Relaxed structures from a DFT study of C on Si's site next to Zr on Si's site in SiO2 (P3221)

They can include metastable forms, forms that only their symmetry keeps from distorting, and reference structures, such as a clean host or a free molecule. Many lattices were held, and may come from another functional. Learned potentials proposed many of the starting structures, and made any amorphous part.

A supercell with the defect (1 C, 48 O, 22 Si and 1 Zr atoms), relaxed in HSE06:
72
Lattice="0 -8.5203 -5.416 0 8.5203 -5.416 9.8384 0 -5.416" pbc="T T T"
O 7.978 0.621 -13.934
O 8.617 3.023 -13.172
Si 7.016 0.021 -12.789
Si 9.685 -4.307 -12.616
Si 9.649 4.11 -12.569
O 8.635 -3.215 -12.072
O 6.2 1.198 -12.044
O 8.83 5.326 -11.901
O 7.926 -0.706 -11.686
O 5.733 3.709 -11.399
O 3.282 -0.568 -11.342
Si 8.588 -1.999 -11.011
Si 3.769 -2.015 -10.828
Si 6.222 2.275 -10.834
Si 8.704 6.495 -10.794
O 7.684 -5.897 -10.208
O 5.225 -1.844 -10.177
O 7.698 2.436 -10.202
O 2.705 2.427 -10.043
O 2.747 -2.606 -9.735
O 7.73 -2.425 -9.712
O 5.222 1.783 -9.67
O 7.63 6.072 -9.668
O 0.228 1.762 -9.603
Si 6.111 6.291 -9.186
Si 8.59 -6.502 -9.019
Si 1.351 -2.312 -8.991
Si 6.284 -2.249 -9.033
Si 8.703 1.928 -9.04
Si 3.794 1.957 -8.949
O 5.633 4.927 -8.484
O 5.896 -3.658 -8.356
O 8.145 0.583 -8.38
O 0.825 -3.673 -8.313
O 3.448 0.555 -8.23
O 6.025 7.486 -8.091
O 6.294 -1.123 -7.883
O 8.832 3.037 -7.879
O 3.889 -5.219 -7.822
O 1.569 -1.213 -7.838
O 3.836 3.123 -7.834
Si 4.771 4.304 -7.275
Si 4.901 -4.144 -7.188
Si 7.237 -0.017 -7.197
Si 2.534 -0.162 -7.105
O 4.025 -2.854 -6.712
O 3.834 5.464 -6.652
O 1.381 -7.336 -6.498
O 6.336 1.136 -6.516
O 1.621 0.966 -6.414
O 8.214 -0.67 -6.095
O 5.74 3.693 -6.141
O 0.755 -4.853 -5.961
O 0.755 3.447 -6.034
O 3.406 -0.844 -5.898
C 4.001 -2.074 -5.574
Si 6.236 2.332 -5.434
Si 1.261 -6.255 -5.314
Si 1.359 2.134 -5.343
O 5.284 -1.824 -5.124
O 0.25 -1.686 -5.123
O 0.283 6.75 -4.657
O 3.282 -2.687 -4.605
O 2.735 2.548 -4.629
O 0.306 1.598 -4.249
O 5.228 1.903 -4.249
Zr 1.504 -2.365 -3.823
Si 3.814 2.132 -3.514
O 0.738 -3.902 -2.947
O 3.383 0.775 -2.773
O 1.555 -1.047 -2.423
Si 2.4 0.097 -1.692

A supercell with the defect (1 C, 48 O, 22 Si and 1 Zr atoms), relaxed in PBEsol:
72
Lattice="0 -8.5203 -5.416 0 8.5203 -5.416 9.8384 0 -5.416" pbc="T T T"
O 7.97 0.593 -13.961
O 8.59 3.004 -13.153
Si 7.006 0.025 -12.784
Si 9.676 -4.304 -12.613
Si 9.632 4.112 -12.574
O 8.625 -3.184 -12.098
O 6.177 1.225 -12.065
O 8.794 5.351 -11.942
O 7.927 -0.663 -11.648
O 5.734 3.744 -11.374
O 3.267 -0.537 -11.317
Si 8.603 -1.979 -11.004
Si 3.776 -2.001 -10.837
Si 6.235 2.292 -10.831
Si 8.706 6.51 -10.805
O 7.719 -5.887 -10.239
O 5.262 -1.83 -10.221
O 7.735 2.459 -10.229
O 2.74 2.422 -10.07
O 2.786 -2.622 -9.712
O 7.764 -2.436 -9.687
O 0.259 1.75 -9.576
O 5.263 1.776 -9.637
O 7.652 6.072 -9.65
Si 6.114 6.28 -9.181
Si 8.596 -6.513 -9.022
Si 1.36 -2.331 -9
Si 6.29 -2.259 -9.041
Si 8.711 1.926 -9.037
Si 3.807 1.938 -8.944
O 5.641 4.888 -8.501
O 5.88 -3.689 -8.391
O 8.129 0.557 -8.418
O 0.823 -3.715 -8.346
O 3.454 0.515 -8.24
O 6.003 7.464 -8.057
O 6.267 -1.144 -7.863
O 3.86 -5.241 -7.788
O 1.536 -1.234 -7.822
O 8.8 3.018 -7.839
O 3.813 3.101 -7.806
Si 4.757 4.304 -7.274
Si 4.888 -4.142 -7.188
Si 7.219 -0.012 -7.204
Si 2.515 -0.171 -7.098
O 4.014 -2.827 -6.733
O 3.806 5.491 -6.691
O 1.35 -7.313 -6.529
O 6.305 1.16 -6.545
O 1.593 0.986 -6.44
O 8.211 -0.629 -6.077
O 5.725 3.729 -6.104
O 0.743 3.486 -6.006
O 0.758 -4.818 -5.935
O 3.365 -0.839 -5.849
C 4 -2.075 -5.564
Si 6.242 2.345 -5.431
Si 1.27 -6.244 -5.313
Si 1.368 2.153 -5.342
O 5.296 -1.808 -5.132
O 0.283 -1.67 -5.13
O 2.776 2.567 -4.665
O 0.315 6.749 -4.697
O 3.311 -2.726 -4.587
O 0.344 1.601 -4.211
O 5.268 1.891 -4.21
Zr 1.52 -2.383 -3.823
Si 3.822 2.121 -3.512
O 0.735 -3.933 -2.972
O 3.367 0.74 -2.806
O 1.526 -1.078 -2.4
Si 2.376 0.094 -1.695

A supercell with the defect (1 C, 48 O, 22 Si and 1 Zr atoms), relaxed in RPBE:
72
Lattice="0 -8.5203 -5.416 0 8.5203 -5.416 9.8384 0 -5.416" pbc="T T T"
O 8.003 0.561 -13.947
O 8.589 2.991 -13.144
Si 7.009 0.022 -12.772
Si 9.672 -4.298 -12.618
Si 9.627 4.116 -12.575
O 8.621 -3.161 -12.117
O 6.166 1.235 -12.078
O 8.776 5.371 -11.979
O 7.914 -0.643 -11.602
O 5.724 3.753 -11.366
O 3.275 -0.519 -11.315
Si 8.603 -1.975 -10.994
Si 3.786 -1.991 -10.839
Si 6.238 2.296 -10.832
Si 8.712 6.519 -10.819
O 7.735 -5.91 -10.239
O 5.283 -1.818 -10.238
O 7.748 2.472 -10.241
O 2.764 2.449 -10.084
O 2.808 -2.618 -9.698
O 7.78 -2.475 -9.674
O 7.667 6.061 -9.654
O 0.287 1.736 -9.562
O 5.28 1.762 -9.626
Si 6.125 6.272 -9.18
Si 8.615 -6.534 -9.015
Si 1.363 -2.334 -9.006
Si 6.294 -2.275 -9.043
Si 8.716 1.927 -9.039
Si 3.813 1.936 -8.944
O 5.659 4.871 -8.5
O 0.827 -3.731 -8.363
O 5.855 -3.707 -8.403
O 8.136 0.544 -8.437
O 3.444 0.502 -8.258
O 6.006 7.453 -8.046
O 6.27 -1.157 -7.86
O 3.836 -5.268 -7.774
O 1.504 -1.232 -7.819
O 8.784 3.017 -7.829
O 3.813 3.09 -7.788
Si 4.762 4.301 -7.265
Si 4.865 -4.151 -7.188
Si 7.22 -0.01 -7.213
Si 2.493 -0.163 -7.105
O 3.986 -2.827 -6.735
O 3.798 5.496 -6.699
O 6.291 1.166 -6.566
O 1.346 -7.29 -6.54
O 1.563 1.012 -6.472
O 8.218 -0.602 -6.068
O 5.732 3.741 -6.081
O 0.737 3.523 -5.979
O 0.756 -4.796 -5.925
O 3.35 -0.816 -5.839
C 3.993 -2.066 -5.556
Si 6.247 2.338 -5.428
Si 1.281 -6.229 -5.311
Si 1.37 2.17 -5.349
O 5.303 -1.795 -5.134
O 0.285 -1.647 -5.127
O 2.798 2.575 -4.694
O 0.334 6.75 -4.723
O 3.315 -2.722 -4.565
O 0.363 1.605 -4.2
O 5.278 1.867 -4.202
Zr 1.511 -2.377 -3.805
Si 3.818 2.103 -3.52
O 0.747 -3.959 -2.977
O 3.339 0.705 -2.847
O 1.474 -1.087 -2.352
Si 2.359 0.093 -1.695

A supercell with the defect (1 C, 48 O, 22 Si and 1 Zr atoms), relaxed in r2SCAN:
72
Lattice="0 -8.5203 -5.416 0 8.5203 -5.416 9.8384 0 -5.416" pbc="T T T"
O 7.969 0.601 -13.946
O 8.594 3.005 -13.157
Si 7.002 0.024 -12.784
Si 9.686 -4.305 -12.611
Si 9.622 4.113 -12.571
O 8.637 -3.195 -12.086
O 6.188 1.22 -12.054
O 8.793 5.339 -11.921
O 7.914 -0.685 -11.661
O 5.728 3.731 -11.386
O 3.277 -0.551 -11.333
Si 8.596 -1.985 -11.007
Si 3.779 -2.006 -10.836
Si 6.232 2.291 -10.83
Si 8.703 6.507 -10.8
O 7.705 -5.9 -10.222
O 5.251 -1.836 -10.204
O 7.721 2.454 -10.215
O 2.728 2.416 -10.049
O 2.775 -2.611 -9.724
O 7.753 -2.434 -9.698
O 7.639 6.087 -9.656
O 0.246 1.76 -9.582
O 5.251 1.78 -9.649
Si 6.109 6.286 -9.181
Si 8.593 -6.515 -9.017
Si 1.36 -2.327 -8.999
Si 6.293 -2.255 -9.039
Si 8.712 1.93 -9.039
Si 3.809 1.939 -8.941
O 5.641 4.904 -8.493
O 5.886 -3.673 -8.378
O 8.139 0.571 -8.407
O 0.829 -3.698 -8.329
O 3.459 0.526 -8.229
O 6.005 7.473 -8.069
O 6.288 -1.136 -7.874
O 8.823 3.024 -7.853
O 3.878 -5.234 -7.809
O 1.55 -1.223 -7.837
O 3.835 3.103 -7.814
Si 4.769 4.302 -7.273
Si 4.894 -4.142 -7.193
Si 7.232 -0.011 -7.206
Si 2.519 -0.169 -7.101
O 4.021 -2.836 -6.731
O 3.826 5.479 -6.675
O 1.367 -7.319 -6.507
O 6.325 1.154 -6.538
O 1.606 0.985 -6.438
O 8.215 -0.643 -6.087
O 5.735 3.714 -6.116
O 0.74 3.474 -6.021
O 0.76 -4.831 -5.941
O 3.359 -0.851 -5.858
C 3.995 -2.083 -5.567
Si 1.364 2.152 -5.351
Si 6.243 2.338 -5.432
Si 1.27 -6.245 -5.305
O 5.284 -1.815 -5.125
O 0.267 -1.667 -5.133
O 2.76 2.56 -4.658
O 0.304 6.737 -4.685
O 3.302 -2.735 -4.598
O 0.331 1.608 -4.232
O 5.25 1.893 -4.232
Zr 1.511 -2.375 -3.824
Si 3.818 2.125 -3.52
O 0.715 -3.918 -2.962
O 3.361 0.76 -2.797
O 1.533 -1.063 -2.401
Si 2.383 0.098 -1.692
